Relaxed structures from a DFT study of these cases:
- HfI4 adsorbed on β-Si3N4(0001) with 6.0 OH and 6.0 NH per nm²
- the reaction O-H* + HfI4 → O-HfI3* + HI on β-Si3N4(0001) with 6.0 OH and 6.0 NH per nm²
- the reaction N-H* + HfI4 → N-HfI3* + HI on β-Si3N4(0001) with 6.0 OH and 6.0 NH per nm²

They can include metastable forms and reference structures, such as a clean host or a free molecule. Learned potentials proposed many of the starting structures, and made any amorphous part.

A slab (H36N60O9Si45), relaxed in r2SCAN+rVV10 with the first 60 atoms held:
150
Lattice="13.1581 0 0 -6.5791 11.3953 0 0 0 27.5" pbc="T T F"
H 10.907 0.976 6
H 6.859 1.361 6
H 1.971 1.461 6
H 4.328 4.775 6
H 0.28 5.159 6
H 8.55 5.26 6
H -2.251 8.573 6
H 6.859 8.958 6
H 1.971 9.058 6
H 4.546 1.866 6.36
H -0.657 2.727 6.36
H 9.268 3.005 6.359
H -2.033 5.664 6.36
H 5.922 6.525 6.36
H 2.69 6.803 6.359
H 4.546 9.463 6.36
H -0.657 10.323 6.36
H -3.89 10.602 6.359
N 8.772 0 7.197
Si 10.487 0.212 7.197
Si 7.731 1.378 7.197
Si 1.52 2.207 7.197
N -0.203 2.392 7.197
N 4.609 2.426 7.197
N 8.752 2.779 7.197
N 2.193 3.798 7.197
Si 3.908 4.011 7.197
Si 1.152 5.177 7.197
Si 8.099 6.006 7.197
N -1.97 6.225 7.197
N 6.376 6.19 7.197
N 2.173 6.577 7.197
N -4.386 7.597 7.197
Si -2.672 7.809 7.197
Si 7.731 8.975 7.197
Si 1.52 9.804 7.197
N -0.203 9.989 7.197
N 4.609 10.023 7.197
N -4.406 10.375 7.197
N 4.386 0 8.649
N 10.985 1.02 8.649
N 1.97 1.372 8.649
N 6.782 1.406 8.649
Si 5.059 1.591 8.649
Si -1.152 2.42 8.649
Si 9.251 3.586 8.649
N -2.193 3.798 8.649
N 4.406 4.818 8.649
N 0.203 5.205 8.649
N 8.549 5.171 8.649
Si -1.52 5.39 8.649
Si 5.427 6.218 8.649
Si 2.672 7.384 8.649
N 4.386 7.597 8.649
N -2.173 8.617 8.649
N 1.97 8.969 8.649
N 6.782 9.003 8.649
Si 5.059 9.188 8.649
Si -1.152 10.017 8.649
Si -3.908 11.183 8.649
Si 10.491 0.199 10.096
Si 7.742 1.389 10.099
Si 1.505 2.204 10.099
N -0.219 2.391 10.096
N 4.619 2.417 10.103
N 8.762 2.793 10.102
N 2.191 3.794 10.121
Si 3.908 4.003 10.098
Si 1.16 5.185 10.097
Si 8.092 6.007 10.097
N -1.956 6.213 10.1
N 6.364 6.188 10.097
N 2.178 6.59 10.1
N -4.385 7.598 10.113
Si -2.667 7.799 10.096
Si 7.74 8.984 10.1
Si 1.505 9.805 10.098
N -0.219 9.994 10.095
N 4.616 10.007 10.103
N -4.398 10.39 10.1
N 2.192 11.393 10.118
N 10.968 1.013 11.54
N 1.949 1.373 11.55
N 4.373 4.825 11.549
N 8.572 5.189 11.537
N -2.185 8.614 11.538
N 1.947 8.974 11.55
N 6.801 1.411 11.556
Si 5.079 1.593 11.565
Si -1.166 2.401 11.554
Si 9.255 3.61 11.561
N 0.222 5.201 11.554
Si -1.502 5.391 11.566
Si 5.424 6.207 11.56
Si 2.67 7.405 11.559
N 6.801 9 11.554
Si 5.08 9.182 11.569
Si -1.165 10.005 11.553
Si -3.911 11.195 11.567
N 4.389 0.004 11.663
N -2.183 3.797 11.663
N 4.385 7.593 11.651
N 4.596 2.483 12.937
N 6.448 6.172 12.915
N -1.97 6.286 12.933
N 4.603 10.076 12.934
Si 10.484 0.218 13.011
Si 7.738 1.362 13.003
Si 1.547 2.203 13.016
N -0.161 2.405 12.955
N 8.752 2.742 12.971
Si 3.898 4.02 12.996
Si 1.151 5.153 13.001
Si 8.138 6.007 13.011
N 2.164 6.536 12.971
Si -2.676 7.824 13.009
Si 7.723 8.939 13.014
Si 1.553 9.813 13.017
N -0.157 10.018 12.95
N -4.414 10.327 12.971
N 8.782 0.005 13.155
N 2.196 3.793 13.164
N -4.372 7.596 13.152
H 9.527 2.66 13.628
H -0.495 3.11 13.608
H 2.945 6.465 13.621
H -3.639 10.234 13.627
H -0.488 10.722 13.606
H 4.587 1.932 13.787
H -1.961 5.757 13.796
H 5.949 6.233 13.793
H 4.691 9.567 13.805
H 1.802 8.036 14.238
H -1.294 8.975 14.236
H 1.833 0.434 14.252
O 10.934 1.084 14.326
O 6.727 1.326 14.315
O 2.012 1.385 14.35
H 11.862 1.359 14.25
H 8.371 4.249 14.264
O 4.374 4.929 14.298
O 0.14 5.121 14.312
O -2.22 8.693 14.32
O 1.994 8.981 14.349
O 6.741 8.96 14.337
O 8.583 5.191 14.352
H 7.168 0.974 15.095
H 4.046 4.603 15.14
H 0.548 4.733 15.09
H 7.091 8.429 15.057

A slab (H36N60O9Si45), relaxed in r2SCAN+rVV10 with the first 60 atoms held:
150
Lattice="13.1581 0 0 -6.5791 11.3953 0 0 0 27.5" pbc="T T F"
H 10.907 0.976 6
H 6.859 1.361 6
H 1.971 1.461 6
H 4.328 4.775 6
H 0.28 5.159 6
H 8.55 5.26 6
H -2.251 8.573 6
H 6.859 8.958 6
H 1.971 9.058 6
H 4.546 1.866 6.36
H -0.657 2.727 6.36
H 9.268 3.005 6.359
H -2.033 5.664 6.36
H 5.922 6.525 6.36
H 2.69 6.803 6.359
H 4.546 9.463 6.36
H -0.657 10.323 6.36
H -3.89 10.602 6.359
N 8.772 0 7.197
Si 10.487 0.212 7.197
Si 7.731 1.378 7.197
Si 1.52 2.207 7.197
N -0.203 2.392 7.197
N 4.609 2.426 7.197
N 8.752 2.779 7.197
N 2.193 3.798 7.197
Si 3.908 4.011 7.197
Si 1.152 5.177 7.197
Si 8.099 6.006 7.197
N -1.97 6.225 7.197
N 6.376 6.19 7.197
N 2.173 6.577 7.197
N -4.386 7.597 7.197
Si -2.672 7.809 7.197
Si 7.731 8.975 7.197
Si 1.52 9.804 7.197
N -0.203 9.989 7.197
N 4.609 10.023 7.197
N -4.406 10.375 7.197
N 4.386 0 8.649
N 10.985 1.02 8.649
N 1.97 1.372 8.649
N 6.782 1.406 8.649
Si 5.059 1.591 8.649
Si -1.152 2.42 8.649
Si 9.251 3.586 8.649
N -2.193 3.798 8.649
N 4.406 4.818 8.649
N 0.203 5.205 8.649
N 8.549 5.171 8.649
Si -1.52 5.39 8.649
Si 5.427 6.218 8.649
Si 2.672 7.384 8.649
N 4.386 7.597 8.649
N -2.173 8.617 8.649
N 1.97 8.969 8.649
N 6.782 9.003 8.649
Si 5.059 9.188 8.649
Si -1.152 10.017 8.649
Si -3.908 11.183 8.649
N 8.773 0.003 10.118
Si 10.493 0.199 10.099
Si 7.739 1.39 10.101
Si 1.504 2.211 10.097
N -0.221 2.401 10.099
N 4.613 2.405 10.102
N 8.765 2.791 10.099
N 2.193 3.799 10.119
Si 3.914 3.994 10.099
Si 1.161 5.19 10.098
Si 8.082 6.005 10.098
N -1.966 6.211 10.102
N 6.357 6.193 10.101
N 2.187 6.59 10.099
N 8.769 7.595 10.122
Si -2.67 7.798 10.1
Si 7.738 8.986 10.096
Si 1.51 9.807 10.098
N -0.219 9.988 10.101
N 4.616 10.007 10.099
N -4.396 10.387 10.097
N 11 0.995 11.549
N 1.941 1.376 11.548
N 0.219 5.227 11.549
N 8.521 5.17 11.549
N 1.977 8.986 11.54
N 6.796 9.021 11.547
N 6.799 1.426 11.551
Si 5.08 1.581 11.567
Si -1.164 2.406 11.563
Si 9.243 3.597 11.565
N 4.415 4.789 11.55
Si -1.5 5.387 11.563
Si 5.411 6.199 11.564
Si 2.667 7.407 11.561
N -2.183 8.601 11.557
Si 5.074 9.183 11.563
Si -1.156 10 11.568
Si -3.914 11.202 11.556
N -2.194 3.801 11.665
N 4.389 7.594 11.663
N -2.196 11.39 11.659
N -0.142 9.974 12.931
Si 10.474 0.223 13.017
Si 7.722 1.344 13.027
Si 1.537 2.218 13.015
N -0.166 2.423 12.968
N 4.565 2.442 12.968
N 8.756 2.725 12.967
Si 3.89 4.017 13.018
Si 1.154 5.16 13.015
Si 8.108 6.005 13.013
N -2.015 6.244 12.975
N 6.407 6.209 12.972
N 2.178 6.533 12.963
Si -2.695 7.818 13.005
Si 7.725 8.953 13.009
Si 1.542 9.812 13.013
N 4.577 10.041 12.974
N -4.408 10.329 12.961
N 2.191 3.798 13.147
N 8.763 7.588 13.148
N 2.202 11.393 13.142
H 4.123 1.818 13.644
H 9.526 2.63 13.628
H -0.471 3.136 13.63
H -2.496 5.616 13.618
H 2.938 6.46 13.638
H 6.101 6.921 13.635
H 4.099 9.422 13.63
H -3.63 10.254 13.614
H -0.602 10.235 13.795
H 1.852 0.433 14.232
H 11.852 1.404 14.241
H 8.461 4.229 14.244
H -0.556 5.769 14.226
H 6.022 9.55 14.246
O 10.936 1.092 14.32
O 6.77 1.343 14.345
O 2.053 1.379 14.318
H 6.045 1.982 14.276
O 4.345 4.883 14.324
O 0.168 5.128 14.316
H 5.263 5.187 14.256
O 8.641 5.182 14.32
H 1.838 8.056 14.286
O -2.219 8.722 14.301
O 6.758 8.919 14.324
O 2.075 8.994 14.323
H -2.657 8.486 15.124

A slab (H35HfI3N60O9Si45), relaxed in r2SCAN+rVV10 with the first 60 atoms held:
153
Lattice="13.1581 0 0 -6.5791 11.3953 0 0 0 27.5" pbc="T T F"
H 10.907 0.976 6
H 6.859 1.361 6
H 1.971 1.461 6
H 4.328 4.775 6
H 0.28 5.159 6
H 8.55 5.26 6
H -2.251 8.573 6
H 6.859 8.958 6
H 1.971 9.058 6
H 4.546 1.866 6.36
H -0.657 2.727 6.36
H 9.268 3.005 6.359
H -2.033 5.664 6.36
H 5.922 6.525 6.36
H 2.69 6.803 6.359
H 4.546 9.463 6.36
H -0.657 10.323 6.36
H -3.89 10.602 6.359
N 8.772 0 7.197
Si 10.487 0.212 7.197
Si 7.731 1.378 7.197
Si 1.52 2.207 7.197
N -0.203 2.392 7.197
N 4.609 2.426 7.197
N 8.752 2.779 7.197
N 2.193 3.798 7.197
Si 3.908 4.011 7.197
Si 1.152 5.177 7.197
Si 8.099 6.006 7.197
N -1.97 6.225 7.197
N 6.376 6.19 7.197
N 2.173 6.577 7.197
N -4.386 7.597 7.197
Si -2.672 7.809 7.197
Si 7.731 8.975 7.197
Si 1.52 9.804 7.197
N -0.203 9.989 7.197
N 4.609 10.023 7.197
N -4.406 10.375 7.197
N 4.386 0 8.649
N 10.985 1.02 8.649
N 1.97 1.372 8.649
N 6.782 1.406 8.649
Si 5.059 1.591 8.649
Si -1.152 2.42 8.649
Si 9.251 3.586 8.649
N -2.193 3.798 8.649
N 4.406 4.818 8.649
N 0.203 5.205 8.649
N 8.549 5.171 8.649
Si -1.52 5.39 8.649
Si 5.427 6.218 8.649
Si 2.672 7.384 8.649
N 4.386 7.597 8.649
N -2.173 8.617 8.649
N 1.97 8.969 8.649
N 6.782 9.003 8.649
Si 5.059 9.188 8.649
Si -1.152 10.017 8.649
Si -3.908 11.183 8.649
N 8.776 0.002 10.115
Si 10.495 0.199 10.097
Si 7.738 1.386 10.101
Si 1.503 2.209 10.099
N -0.222 2.402 10.099
N 4.618 2.409 10.102
N 8.759 2.791 10.102
N 2.19 3.798 10.118
Si 3.911 3.996 10.097
Si 1.16 5.189 10.098
Si 8.082 6.006 10.098
N -1.968 6.21 10.101
N 6.358 6.193 10.1
N 2.184 6.589 10.097
N 8.77 7.595 10.122
Si -2.669 7.799 10.1
Si 7.74 8.988 10.096
Si 1.512 9.807 10.094
N -0.216 9.991 10.102
N 4.619 10.008 10.099
N -4.394 10.388 10.098
N 11.001 0.996 11.547
N 1.94 1.377 11.549
N 4.396 4.805 11.54
N 0.215 5.228 11.549
N 1.99 8.986 11.53
N 6.799 9.02 11.546
N 6.797 1.4 11.558
Si 5.075 1.587 11.572
Si -1.162 2.41 11.564
Si 9.237 3.597 11.569
N 8.52 5.171 11.552
Si -1.504 5.386 11.564
Si 5.41 6.198 11.561
Si 2.671 7.403 11.557
N -2.182 8.603 11.557
Si 5.078 9.182 11.561
Si -1.156 10.004 11.569
Si -3.912 11.206 11.56
N 10.958 3.799 11.67
N 4.392 7.595 11.662
N -2.194 11.392 11.659
N 4.579 2.477 12.939
N -0.134 9.968 12.931
Si 10.486 0.22 13.012
Si 7.729 1.333 13.011
Si 1.545 2.219 13.021
N -0.164 2.427 12.965
N 8.742 2.722 12.974
Si 3.886 4.026 13.011
Si 1.15 5.163 13.015
Si 8.106 6.008 13.014
N -2.018 6.246 12.974
N 6.407 6.207 12.969
N 2.174 6.538 12.962
Si -2.7 7.818 13.001
Si 7.726 8.956 13.01
Si 1.552 9.801 13.001
N 4.587 10.04 12.974
N -4.408 10.33 12.961
N 2.188 3.805 13.147
N 8.762 7.59 13.147
N 2.212 11.385 13.134
H 9.511 2.636 13.639
H -0.469 3.139 13.629
H -2.497 5.617 13.62
H 2.944 6.444 13.624
H 6.095 6.913 13.635
H 4.105 9.421 13.628
H -3.642 10.275 13.628
H 4.42 1.905 13.761
H -0.627 9.988 13.817
H 11.852 1.411 14.24
H -0.558 5.778 14.229
H 1.873 8.036 14.249
H 6.024 9.551 14.245
H 1.812 0.44 14.259
O 10.938 1.088 14.318
O 2.019 1.384 14.336
H 8.454 4.252 14.3
O 4.323 4.919 14.308
O 0.165 5.136 14.319
H 5.253 5.188 14.264
O 8.648 5.202 14.329
O -2.209 8.728 14.288
O 6.759 8.921 14.326
O 2.091 8.981 14.306
O 6.799 1.344 14.37
H -2.604 8.496 15.133
Hf 6.683 1.302 16.258
I 4.393 2.48 16.954
I 0.041 10.135 17.056
I 8.822 2.636 17.164

A slab (H35HfI3N60O9Si45), relaxed in r2SCAN+rVV10 with the first 60 atoms held:
153
Lattice="13.1581 0 0 -6.5791 11.3953 0 0 0 27.5" pbc="T T F"
H 10.907 0.976 6
H 6.859 1.361 6
H 1.971 1.461 6
H 4.328 4.775 6
H 0.28 5.159 6
H 8.55 5.26 6
H -2.251 8.573 6
H 6.859 8.958 6
H 1.971 9.058 6
H 4.546 1.866 6.36
H -0.657 2.727 6.36
H 9.268 3.005 6.359
H -2.033 5.664 6.36
H 5.922 6.525 6.36
H 2.69 6.803 6.359
H 4.546 9.463 6.36
H -0.657 10.323 6.36
H -3.89 10.602 6.359
N 8.772 0 7.197
Si 10.487 0.212 7.197
Si 7.731 1.378 7.197
Si 1.52 2.207 7.197
N -0.203 2.392 7.197
N 4.609 2.426 7.197
N 8.752 2.779 7.197
N 2.193 3.798 7.197
Si 3.908 4.011 7.197
Si 1.152 5.177 7.197
Si 8.099 6.006 7.197
N -1.97 6.225 7.197
N 6.376 6.19 7.197
N 2.173 6.577 7.197
N -4.386 7.597 7.197
Si -2.672 7.809 7.197
Si 7.731 8.975 7.197
Si 1.52 9.804 7.197
N -0.203 9.989 7.197
N 4.609 10.023 7.197
N -4.406 10.375 7.197
N 4.386 0 8.649
N 10.985 1.02 8.649
N 1.97 1.372 8.649
N 6.782 1.406 8.649
Si 5.059 1.591 8.649
Si -1.152 2.42 8.649
Si 9.251 3.586 8.649
N -2.193 3.798 8.649
N 4.406 4.818 8.649
N 0.203 5.205 8.649
N 8.549 5.171 8.649
Si -1.52 5.39 8.649
Si 5.427 6.218 8.649
Si 2.672 7.384 8.649
N 4.386 7.597 8.649
N -2.173 8.617 8.649
N 1.97 8.969 8.649
N 6.782 9.003 8.649
Si 5.059 9.188 8.649
Si -1.152 10.017 8.649
Si -3.908 11.183 8.649
N 8.775 0.002 10.114
Si 10.495 0.198 10.097
Si 7.738 1.386 10.1
Si 1.503 2.21 10.098
N -0.222 2.402 10.098
N 4.619 2.41 10.102
N 8.759 2.791 10.101
N 2.191 3.798 10.116
Si 3.912 3.996 10.098
Si 1.161 5.189 10.097
Si 8.081 6.007 10.097
N -1.968 6.21 10.1
N 6.357 6.191 10.102
N 2.186 6.589 10.098
N 8.77 7.596 10.121
Si -2.67 7.799 10.099
Si 7.739 8.988 10.097
Si 1.512 9.807 10.095
N -0.216 9.992 10.102
N 4.619 10.006 10.101
N -4.395 10.388 10.098
N 11.003 0.994 11.546
N 1.935 1.377 11.549
N 4.399 4.799 11.547
N 0.216 5.23 11.546
N 8.522 5.174 11.549
N 1.987 8.985 11.533
N 6.801 9.022 11.549
N 6.798 1.406 11.56
Si 5.074 1.587 11.573
Si -1.164 2.409 11.561
Si 9.238 3.601 11.565
Si -1.503 5.385 11.56
Si 5.413 6.194 11.567
Si 2.672 7.403 11.559
N -2.18 8.602 11.556
Si 5.08 9.18 11.564
Si -1.159 10.006 11.566
Si -3.915 11.207 11.56
N 10.959 3.799 11.663
N 4.393 7.592 11.666
N -2.197 11.394 11.654
N 4.571 2.464 12.947
N -0.14 9.982 12.93
Si 10.486 0.219 13.011
Si 7.738 1.336 13.007
Si 1.536 2.223 13.016
N -0.171 2.429 12.965
N 8.749 2.724 12.97
Si 3.883 4.017 13.015
Si 1.148 5.165 13.014
Si 8.111 6.011 13.012
N -2.018 6.242 12.969
N 6.412 6.198 12.97
N 2.173 6.54 12.965
Si -2.695 7.815 13
Si 7.729 8.957 13.013
Si 1.544 9.804 13.002
N 4.588 10.039 12.977
N -4.407 10.334 12.964
N 2.183 3.806 13.138
N 8.767 7.593 13.149
N 2.213 11.383 13.123
H 9.525 2.635 13.627
H -0.472 3.147 13.624
H -2.496 5.615 13.615
H 2.94 6.45 13.631
H 4.111 9.422 13.634
H -3.641 10.287 13.633
H 4.343 1.865 13.734
H 6.084 6.874 13.657
H -0.645 9.988 13.809
H 11.845 1.42 14.233
H -0.562 5.777 14.223
H 1.828 0.45 14.264
O 10.933 1.095 14.315
O 2.016 1.398 14.335
H 8.439 4.261 14.297
O 4.301 4.889 14.332
O 0.162 5.136 14.315
O 8.668 5.203 14.32
H 1.844 8.041 14.258
O -2.188 8.709 14.29
O 6.766 8.923 14.332
O 2.053 8.987 14.321
H 6.033 9.556 14.256
O 6.831 1.358 14.379
H 5.244 5.1 14.366
H -2.636 8.532 15.122
Hf 6.596 1.32 16.249
I 4.266 0.06 16.726
I 6.595 3.859 17.109
I 2.076 11.381 17.286

A slab (H36N60O9Si45), relaxed in r2SCAN+rVV10 with the first 60 atoms held:
150
Lattice="13.1581 0 0 -6.5791 11.3953 0 0 0 27.5" pbc="T T F"
H 10.907 0.976 6
H 6.859 1.361 6
H 1.971 1.461 6
H 4.328 4.775 6
H 0.28 5.159 6
H 8.55 5.26 6
H -2.251 8.573 6
H 6.859 8.958 6
H 1.971 9.058 6
H 4.546 1.866 6.36
H -0.657 2.727 6.36
H 9.268 3.005 6.359
H -2.033 5.664 6.36
H 5.922 6.525 6.36
H 2.69 6.803 6.359
H 4.546 9.463 6.36
H -0.657 10.323 6.36
H -3.89 10.602 6.359
N 8.772 0 7.197
Si 10.487 0.212 7.197
Si 7.731 1.378 7.197
Si 1.52 2.207 7.197
N -0.203 2.392 7.197
N 4.609 2.426 7.197
N 8.752 2.779 7.197
N 2.193 3.798 7.197
Si 3.908 4.011 7.197
Si 1.152 5.177 7.197
Si 8.099 6.006 7.197
N -1.97 6.225 7.197
N 6.376 6.19 7.197
N 2.173 6.577 7.197
N -4.386 7.597 7.197
Si -2.672 7.809 7.197
Si 7.731 8.975 7.197
Si 1.52 9.804 7.197
N -0.203 9.989 7.197
N 4.609 10.023 7.197
N -4.406 10.375 7.197
N 4.386 0 8.649
N 10.985 1.02 8.649
N 1.97 1.372 8.649
N 6.782 1.406 8.649
Si 5.059 1.591 8.649
Si -1.152 2.42 8.649
Si 9.251 3.586 8.649
N -2.193 3.798 8.649
N 4.406 4.818 8.649
N 0.203 5.205 8.649
N 8.549 5.171 8.649
Si -1.52 5.39 8.649
Si 5.427 6.218 8.649
Si 2.672 7.384 8.649
N 4.386 7.597 8.649
N -2.173 8.617 8.649
N 1.97 8.969 8.649
N 6.782 9.003 8.649
Si 5.059 9.188 8.649
Si -1.152 10.017 8.649
Si -3.908 11.183 8.649
N 8.772 0.004 10.123
Si 10.493 0.198 10.096
Si 7.739 1.395 10.098
Si 1.503 2.206 10.098
N -0.222 2.39 10.1
N 4.614 2.412 10.1
N 8.763 2.794 10.1
N 2.192 3.794 10.117
Si 3.909 4 10.101
Si 1.157 5.182 10.095
Si 8.086 6.01 10.098
N -1.963 6.209 10.098
N 6.358 6.192 10.103
N 2.177 6.588 10.099
N -4.385 7.6 10.117
Si -2.666 7.796 10.098
Si 7.739 8.988 10.1
Si 1.509 9.81 10.098
N -0.218 9.995 10.101
N 4.614 10.007 10.098
N -4.391 10.388 10.099
N 10.991 0.996 11.548
N 1.94 1.37 11.549
N 6.795 1.432 11.549
N 0.209 5.181 11.536
N 8.554 5.192 11.541
N -2.158 8.592 11.549
Si 5.073 1.595 11.564
Si -1.167 2.405 11.562
Si 9.242 3.614 11.561
N 4.391 4.806 11.555
Si -1.504 5.38 11.559
Si 5.414 6.204 11.571
Si 2.661 7.397 11.562
N 1.96 8.986 11.556
N 6.8 9.024 11.551
Si 5.081 9.177 11.559
Si -1.165 10.003 11.562
Si -3.914 11.195 11.565
N 4.388 0.003 11.667
N 10.962 3.794 11.664
N 4.38 7.598 11.651
N 6.43 6.176 12.933
N 2.116 6.537 12.926
Si 10.468 0.225 13.01
Si 7.727 1.376 13.012
Si 1.528 2.207 13.014
N -0.177 2.404 12.976
N 4.559 2.458 12.967
N 8.751 2.745 12.966
Si 3.874 4.039 13.014
Si 1.137 5.156 13.005
Si 8.114 6.015 13.015
N -2.002 6.242 12.967
Si -2.685 7.816 13.015
Si 7.723 8.942 13.026
Si 1.538 9.824 13.001
N -0.164 10.022 12.973
N 4.567 10.046 12.959
N -4.398 10.32 12.965
N 2.176 3.79 13.149
N -4.379 7.595 13.146
N 8.766 0.013 13.154
H 4.086 1.833 13.62
H 9.512 2.672 13.639
H -0.476 3.127 13.631
H -2.467 5.621 13.63
H 4.141 9.407 13.626
H -3.627 10.224 13.625
H -0.468 10.755 13.615
H 5.952 6.377 13.803
H 2.463 6.909 13.8
H 1.883 0.424 14.23
H 11.84 1.395 14.246
H 6.017 1.974 14.231
H -1.298 8.997 14.213
O 10.925 1.076 14.328
O 6.743 1.333 14.317
O 2.057 1.377 14.319
H 8.401 4.262 14.29
O 4.383 4.886 14.328
O 0.18 5.12 14.329
O 8.642 5.2 14.328
H -0.536 5.773 14.266
O -2.212 8.685 14.315
O 2.073 8.956 14.303
O 6.769 8.959 14.345
H 6.052 9.605 14.258
H 3.799 4.796 15.086
H 2.098 9.468 15.117

A slab (H35HfI3N60O9Si45), relaxed in r2SCAN+rVV10 with the first 60 atoms held:
153
Lattice="13.1581 0 0 -6.5791 11.3953 0 0 0 27.5" pbc="T T F"
H 10.907 0.976 6
H 6.859 1.361 6
H 1.971 1.461 6
H 4.328 4.775 6
H 0.28 5.159 6
H 8.55 5.26 6
H -2.251 8.573 6
H 6.859 8.958 6
H 1.971 9.058 6
H 4.546 1.866 6.36
H -0.657 2.727 6.36
H 9.268 3.005 6.359
H -2.033 5.664 6.36
H 5.922 6.525 6.36
H 2.69 6.803 6.359
H 4.546 9.463 6.36
H -0.657 10.323 6.36
H -3.89 10.602 6.359
N 8.772 0 7.197
Si 10.487 0.212 7.197
Si 7.731 1.378 7.197
Si 1.52 2.207 7.197
N -0.203 2.392 7.197
N 4.609 2.426 7.197
N 8.752 2.779 7.197
N 2.193 3.798 7.197
Si 3.908 4.011 7.197
Si 1.152 5.177 7.197
Si 8.099 6.006 7.197
N -1.97 6.225 7.197
N 6.376 6.19 7.197
N 2.173 6.577 7.197
N -4.386 7.597 7.197
Si -2.672 7.809 7.197
Si 7.731 8.975 7.197
Si 1.52 9.804 7.197
N -0.203 9.989 7.197
N 4.609 10.023 7.197
N -4.406 10.375 7.197
N 4.386 0 8.649
N 10.985 1.02 8.649
N 1.97 1.372 8.649
N 6.782 1.406 8.649
Si 5.059 1.591 8.649
Si -1.152 2.42 8.649
Si 9.251 3.586 8.649
N -2.193 3.798 8.649
N 4.406 4.818 8.649
N 0.203 5.205 8.649
N 8.549 5.171 8.649
Si -1.52 5.39 8.649
Si 5.427 6.218 8.649
Si 2.672 7.384 8.649
N 4.386 7.597 8.649
N -2.173 8.617 8.649
N 1.97 8.969 8.649
N 6.782 9.003 8.649
Si 5.059 9.188 8.649
Si -1.152 10.017 8.649
Si -3.908 11.183 8.649
N 8.771 0.008 10.099
Si 10.492 0.199 10.094
Si 7.744 1.395 10.091
Si 1.501 2.21 10.091
N -0.224 2.399 10.104
N 4.593 2.405 10.109
N 8.755 2.8 10.11
N 2.19 3.796 10.109
Si 3.902 4.007 10.094
Si 1.148 5.179 10.095
Si 8.096 6.005 10.104
N -1.965 6.213 10.105
N 6.367 6.186 10.097
N 2.189 6.567 10.089
N -4.38 7.598 10.122
Si -2.661 7.805 10.104
Si 7.739 8.98 10.099
Si 1.512 9.813 10.082
N -0.217 9.998 10.114
N 4.621 10.011 10.096
N -4.394 10.387 10.098
N 10.983 1.009 11.534
N 1.978 1.384 11.538
N 6.775 1.418 11.528
Si 5.077 1.538 11.52
N 4.413 4.807 11.548
N 0.191 5.17 11.532
Si 2.681 7.383 11.542
N -2.172 8.626 11.549
N 2.022 8.971 11.485
N 6.796 9.002 11.542
Si -1.19 2.419 11.56
Si 9.204 3.592 11.604
N 8.545 5.186 11.556
Si -1.525 5.397 11.584
Si 5.442 6.217 11.57
Si 5.08 9.182 11.562
Si -1.099 9.983 11.634
Si -3.919 11.18 11.567
N 10.931 3.802 11.704
N 4.396 7.591 11.652
N -2.189 11.375 11.713
N 6.443 6.174 12.943
N 2.148 6.496 12.902
Si 1.598 9.763 12.945
Si 10.473 0.227 12.997
Si 7.672 1.272 13.017
Si 1.497 2.211 12.979
N -0.191 2.4 12.963
N 4.573 2.465 13.028
N 8.642 2.707 12.999
Si 3.82 4.131 12.998
Si 1.115 5.157 12.995
Si 8.133 6.018 13.031
N -1.979 6.315 12.967
Si -2.691 7.861 12.998
Si 7.702 8.945 13.023
N -0.096 9.929 13.025
N 4.607 10.064 12.96
N -4.467 10.349 12.958
N 2.169 3.783 13.073
N 2.205 11.371 13.053
N -4.379 7.609 13.153
H 3.947 1.852 13.578
H 5.414 2.455 13.63
H 9.383 2.654 13.699
H -0.505 3.079 13.656
H 4.175 9.451 13.653
H -3.746 10.332 13.677
H -2.21 5.718 13.756
H 5.983 6.485 13.791
H 2.515 6.877 13.765
O 6.546 1.06 14.18
O -2.282 8.91 14.243
O 2.296 8.938 14.179
O 10.871 1.097 14.317
H 11.799 1.366 14.326
O 2.079 1.476 14.307
O 4.388 4.872 14.331
O 0.211 5.048 14.341
H 6.061 9.576 14.329
H 1.88 0.536 14.403
H 8.359 4.309 14.401
O 8.659 5.226 14.355
O 6.769 8.917 14.356
H -0.081 5.874 14.771
H 1.744 8.612 14.918
Hf -0.488 10.635 14.992
H 3.877 4.725 15.133
H -2.681 8.662 15.091
I -0.092 7.923 16.326
I -2.671 11.364 16.482
I 1.495 11.318 16.799
